Relaxed structures from a DFT study of one Ti atom on free-standing pristine graphene

They can include metastable forms and reference structures, such as a clean host or a free molecule. Learned potentials proposed many of the starting structures, and made any amorphous part.

A slab (C72Ti, net moment 1 μB), relaxed in r2SCAN+rVV10:
73
Lattice="14.7285 0 0 -7.3642 12.7552 0 0 0 14" pbc="T T F"
C 1.235 0.714 6.055
C 3.686 0.712 6.065
C 6.138 0.708 6.069
C 8.588 0.708 6.069
C 11.04 0.712 6.065
C 13.491 0.714 6.055
C -0.001 1.428 6.055
C 2.466 1.425 6.066
C 4.911 1.419 6.068
C 7.363 1.417 6.07
C 9.815 1.419 6.068
C 12.259 1.425 6.066
C -0.001 2.85 6.066
C 2.459 2.838 6.065
C 4.91 2.836 6.069
C 7.363 2.836 6.071
C 9.816 2.836 6.069
C 12.267 2.838 6.066
C -1.229 3.55 6.065
C 1.226 3.55 6.065
C 3.684 3.545 6.067
C 6.137 3.544 6.071
C 8.588 3.544 6.071
C 11.042 3.545 6.068
C -1.228 4.963 6.068
C 1.226 4.964 6.068
C 3.682 4.963 6.069
C 6.137 4.96 6.07
C 8.589 4.96 6.071
C 11.044 4.963 6.069
C -2.458 5.671 6.069
C -0.001 5.671 6.069
C 2.455 5.671 6.069
C 4.908 5.669 6.069
C 7.363 5.667 6.07
C 9.818 5.669 6.07
C -2.456 7.086 6.07
C -0.001 7.088 6.07
C 2.454 7.086 6.069
C 4.907 7.085 6.068
C 7.363 7.084 6.069
C 9.819 7.085 6.069
C -3.683 7.793 6.069
C -1.228 7.796 6.071
C 1.225 7.796 6.07
C 3.68 7.793 6.069
C 6.136 7.792 6.067
C 8.59 7.792 6.068
C -3.681 9.211 6.068
C -1.227 9.211 6.071
C 1.225 9.211 6.07
C 3.678 9.211 6.067
C 6.136 9.206 6.065
C 8.59 9.206 6.065
C -4.906 9.918 6.066
C -2.455 9.92 6.069
C -0.001 9.92 6.07
C 2.452 9.92 6.069
C 4.903 9.918 6.065
C 7.363 9.906 6.065
C -4.898 11.331 6.067
C -2.454 11.336 6.068
C -0.001 11.338 6.07
C 2.451 11.336 6.067
C 4.895 11.331 6.065
C 7.363 11.328 6.055
C -6.13 12.042 6.056
C -3.678 12.044 6.066
C -1.226 12.047 6.069
C 1.224 12.047 6.069
C 3.676 12.044 6.065
C 6.127 12.042 6.054
Ti 14.727 0 7.946

A slab (C72Ti, net moment 1 μB), relaxed in r2SCAN+rVV10:
73
Lattice="14.7285 0 0 -7.3642 12.7552 0 0 0 14" pbc="T T F"
C 1.256 0.691 6.071
C 3.7 0.697 6.075
C 6.153 0.699 6.075
C 8.605 0.697 6.072
C 11.049 0.691 6.068
C 13.517 0.689 6.057
C 0.024 1.403 6.057
C 2.476 1.405 6.071
C 4.927 1.408 6.075
C 7.377 1.408 6.074
C 9.829 1.404 6.068
C 12.281 1.402 6.056
C 0.024 2.83 6.056
C 2.476 2.828 6.07
C 4.928 2.824 6.075
C 7.377 2.824 6.073
C 9.829 2.828 6.068
C 12.281 2.83 6.055
C -1.212 3.544 6.054
C 1.256 3.541 6.069
C 3.7 3.535 6.073
C 6.152 3.533 6.075
C 8.605 3.535 6.071
C 11.049 3.541 6.067
C -1.212 4.966 6.066
C 1.248 4.954 6.069
C 3.699 4.952 6.074
C 6.153 4.952 6.076
C 8.606 4.952 6.073
C 11.057 4.954 6.067
C -2.439 5.666 6.067
C 0.016 5.665 6.067
C 2.473 5.661 6.072
C 4.927 5.66 6.076
C 7.378 5.66 6.075
C 9.832 5.661 6.071
C -2.439 7.079 6.071
C 0.015 7.08 6.071
C 2.471 7.079 6.074
C 4.926 7.076 6.076
C 7.379 7.076 6.076
C 9.834 7.079 6.073
C -3.668 7.787 6.073
C -1.212 7.787 6.072
C 1.245 7.787 6.073
C 3.697 7.785 6.075
C 6.152 7.783 6.076
C 8.607 7.785 6.075
C -3.667 9.202 6.075
C -1.212 9.204 6.075
C 1.243 9.202 6.074
C 3.696 9.201 6.075
C 6.152 9.201 6.075
C 8.609 9.201 6.075
C -4.893 9.909 6.075
C -2.438 9.912 6.076
C 0.015 9.912 6.075
C 2.47 9.909 6.074
C 4.925 9.908 6.074
C 7.379 9.908 6.074
C -4.891 11.327 6.075
C -2.437 11.327 6.077
C 0.014 11.327 6.075
C 2.467 11.327 6.072
C 4.925 11.322 6.07
C 7.38 11.322 6.071
C -6.116 12.034 6.072
C -3.665 12.036 6.076
C -1.212 12.036 6.076
C 1.241 12.036 6.073
C 3.692 12.034 6.069
C 6.152 12.022 6.07
Ti -1.213 2.118 7.946

A slab (C72Ti, net moment 1 μB), relaxed in r2SCAN+rVV10:
73
Lattice="14.7285 0 0 -7.3642 12.7552 0 0 0 14" pbc="T T F"
C 1.218 0.684 6.056
C 3.686 0.687 6.068
C 6.13 0.692 6.07
C 8.582 0.694 6.072
C 11.034 0.692 6.071
C 13.478 0.686 6.068
C -0.019 1.398 6.056
C 2.454 1.398 6.056
C 4.905 1.4 6.067
C 7.357 1.403 6.071
C 9.807 1.403 6.072
C 12.259 1.4 6.068
C -0.018 2.825 6.056
C 2.454 2.825 6.054
C 4.905 2.823 6.067
C 7.357 2.819 6.071
C 9.807 2.819 6.072
C 12.259 2.823 6.068
C -1.25 3.536 6.068
C 1.218 3.539 6.054
C 3.685 3.536 6.066
C 6.129 3.53 6.07
C 8.582 3.528 6.072
C 11.034 3.53 6.071
C -1.242 4.949 6.068
C 3.678 4.949 6.066
C 6.129 4.947 6.071
C 8.582 4.947 6.073
C 11.035 4.947 6.072
C 1.218 4.961 6.066
C -2.467 5.656 6.07
C -0.01 5.661 6.067
C 2.445 5.661 6.066
C 4.903 5.656 6.069
C 7.356 5.656 6.072
C 9.807 5.656 6.073
C -2.465 7.074 6.072
C -0.009 7.075 6.07
C 2.445 7.075 6.069
C 4.901 7.074 6.071
C 7.356 7.071 6.073
C 9.808 7.071 6.073
C -3.692 7.781 6.072
C -1.239 7.782 6.071
C 1.218 7.782 6.071
C 3.674 7.782 6.071
C 6.127 7.781 6.072
C 8.582 7.779 6.073
C -3.69 9.196 6.072
C -1.237 9.197 6.072
C 1.218 9.199 6.072
C 3.673 9.197 6.072
C 6.126 9.196 6.072
C 8.582 9.196 6.072
C -4.92 9.903 6.07
C -2.464 9.904 6.072
C -0.009 9.907 6.073
C 2.444 9.907 6.073
C 4.899 9.904 6.072
C 7.355 9.903 6.071
C -4.919 11.317 6.068
C -2.462 11.322 6.07
C -0.008 11.322 6.073
C 2.444 11.323 6.073
C 4.897 11.322 6.071
C 7.355 11.317 6.068
C -6.147 12.017 6.068
C -3.687 12.029 6.068
C -1.236 12.031 6.071
C 1.218 12.031 6.073
C 3.671 12.031 6.072
C 6.122 12.029 6.068
Ti 1.218 2.112 7.946
